Relaxed point defects in MgCd2ZnSe4 (I-4)

Each is one defect in a periodic cell, named by the atoms that it adds and removes. Nearby atoms may have rearranged, and its site needn't be the most stable one. Unless it was free, the lattice is the bulk crystal's, which may come from another functional.

Cu in place of one Cd atom (Cd11CuMg6Se24Zn6, atomic moments summing to 0.8 μB), relaxed in HSE06:
48
Lattice="2.973 -8.9191 -5.9215 2.973 8.9191 -5.9215 8.9191 -2.973 5.9215" pbc="T T T"
Zn 8.885 0.016 -8.857
Cd 5.979 2.912 -8.851
Cd 5.918 -2.927 -8.839
Se 7.555 -4.515 -7.459
Se 10.287 -1.437 -7.431
Se 4.345 4.469 -7.436
Se 4.419 -1.344 -7.338
Se 7.474 1.328 -7.334
Cd 5.953 -5.942 -5.926
Mg 3.007 -2.939 -5.935
Mg 8.86 -2.922 -5.935
Cu 5.943 0.004 -5.924
Mg 3.021 2.901 -5.921
Cd 5.93 5.928 -5.912
Se 7.239 -1.456 -4.491
Se 4.635 1.444 -4.472
Se 7.372 -7.547 -4.391
Se 4.489 -4.357 -4.407
Se 10.425 -4.3 -4.413
Se 13.346 -1.615 -4.417
Se 10.448 1.612 -4.434
Se 7.395 4.321 -4.416
Se 4.498 7.549 -4.403
Cd 8.918 -5.936 -2.968
Zn 5.906 -2.929 -2.993
Cd 2.985 -0.017 -2.989
Cd 8.892 0.016 -2.996
Zn 5.96 2.927 -2.981
Zn 11.899 2.955 -2.966
Cd 8.915 5.935 -2.958
Zn 11.921 -2.985 -2.939
Se 7.286 -4.398 -1.553
Se 10.549 -7.448 -1.526
Se 4.562 -1.527 -1.495
Se 10.501 -1.529 -1.536
Se 1.391 1.522 -1.533
Se 7.313 1.52 -1.484
Se 10.533 4.405 -1.51
Cd 8.946 -8.91 -0.013
Mg 5.921 -5.967 -0.046
Cd 8.897 -2.979 -0.015
Mg 0.017 -0.001 -0.011
Mg 5.929 -0.003 0.025
Cd 8.924 2.975 0.024
Se 10.352 -4.583 1.494
Se 7.477 -1.369 1.519
Se 10.412 1.35 1.513
Zn 8.935 0.004 2.956

Cu in place of one Cd atom (Cd11CuMg6Se24Zn6, charge -1), relaxed in HSE06:
48
Lattice="2.973 -8.9191 -5.9215 2.973 8.9191 -5.9215 8.9191 -2.973 5.9215" pbc="T T T"
Cd 5.904 -2.913 -8.815
Zn 8.861 0.036 -8.829
Cd 5.994 2.908 -8.826
Se 7.56 -4.506 -7.453
Se 10.289 -1.446 -7.432
Se 4.34 4.483 -7.441
Se 4.43 -1.343 -7.325
Se 7.455 1.337 -7.326
Mg 8.876 2.928 -5.96
Cd 5.947 -5.93 -5.927
Mg 3.025 -2.926 -5.931
Mg 8.878 -2.94 -5.896
Cu 5.943 -0.006 -5.923
Mg 3.007 2.931 -5.895
Se 7.284 -1.525 -4.521
Se 4.598 1.511 -4.523
Se 7.372 -7.552 -4.39
Se 4.488 -4.359 -4.391
Se 10.455 -4.323 -4.399
Se 13.343 -1.609 -4.409
Se 10.435 1.603 -4.415
Se 7.391 4.332 -4.415
Se 4.504 7.544 -4.404
Cd 8.919 -5.936 -2.966
Zn 5.979 -2.929 -3.018
Cd 3.036 0.039 -3.029
Cd 8.855 -0.049 -3.029
Zn 5.9 2.92 -3.017
Cd 8.906 5.938 -2.964
Zn 11.939 -3 -2.901
Se 10.543 -7.45 -1.508
Se 7.291 -4.42 -1.525
Se 4.575 -1.527 -1.52
Se 10.503 -1.511 -1.529
Se 1.389 1.514 -1.531
Se 7.305 1.521 -1.518
Se 10.526 4.414 -1.515
Cd 8.93 -8.915 0.001
Cd 2.97 -2.979 -0.009
Cd 8.916 -2.981 -0.015
Mg 0.012 -0.001 0.001
Mg 5.93 0.003 0.004
Cd 8.91 2.961 0
Se 10.365 -4.575 1.512
Se 7.474 -1.366 1.517
Se 10.387 1.375 1.523
Zn 8.924 -5.961 2.951
Zn 8.931 0.008 2.964

Cu in place of one Cd atom (Cd11CuMg6Se24Zn6, charge +1, atomic moments summing to 1.5 μB), loosely relaxed in HSE06:
48
Lattice="2.973 -8.9191 -5.9215 2.973 8.9191 -5.9215 8.9191 -2.973 5.9215" pbc="T T T"
Cd 5.937 -2.947 -8.836
Zn 8.876 -0.024 -8.811
Cd 5.941 2.921 -8.823
Se 7.553 -4.545 -7.457
Se 10.301 -1.443 -7.4
Se 4.343 4.507 -7.438
Se 4.425 -1.362 -7.29
Se 7.46 1.341 -7.239
Cd 5.948 -5.965 -5.92
Mg 2.987 -2.984 -5.917
Mg 8.912 -2.988 -5.939
Cu 5.928 -0.009 -5.95
Se 7.288 -1.496 -4.559
Se 4.619 1.52 -4.567
Se 4.486 -4.395 -4.382
Se 10.456 -4.334 -4.377
Se 13.365 -1.627 -4.402
Se 10.449 1.61 -4.422
Se 7.392 4.362 -4.406
Se 4.491 7.556 -4.384
Se 7.34 -7.557 -4.339
Cd 8.92 -5.949 -2.952
Zn 5.912 -2.923 -3.028
Cd 3.018 -0.005 -3.036
Cd 8.874 0.017 -3.012
Zn 5.962 2.931 -3.018
Zn 11.925 -2.977 -2.923
Se 7.285 -4.382 -1.568
Se 1.417 1.514 -1.565
Se 10.547 -7.474 -1.521
Se 4.568 -1.513 -1.518
Se 10.482 -1.527 -1.546
Se 7.296 1.523 -1.495
Se 10.529 4.413 -1.516
Cd 8.952 -8.911 0.013
Mg 5.945 -5.917 -0.005
Cd 2.964 -2.964 0.001
Cd 8.89 -2.974 -0.007
Mg 0.031 0 -0.032
Mg 5.911 0.009 0.034
Mg 11.888 -0.012 -0.036
Cd 8.926 2.972 -0.003
Se 10.36 -4.574 1.488
Se 7.468 -1.362 1.517
Se 10.395 1.377 1.528
Zn 8.919 -5.942 2.941
Zn 8.935 -0.005 2.945
Cd 5.951 -2.967 2.968
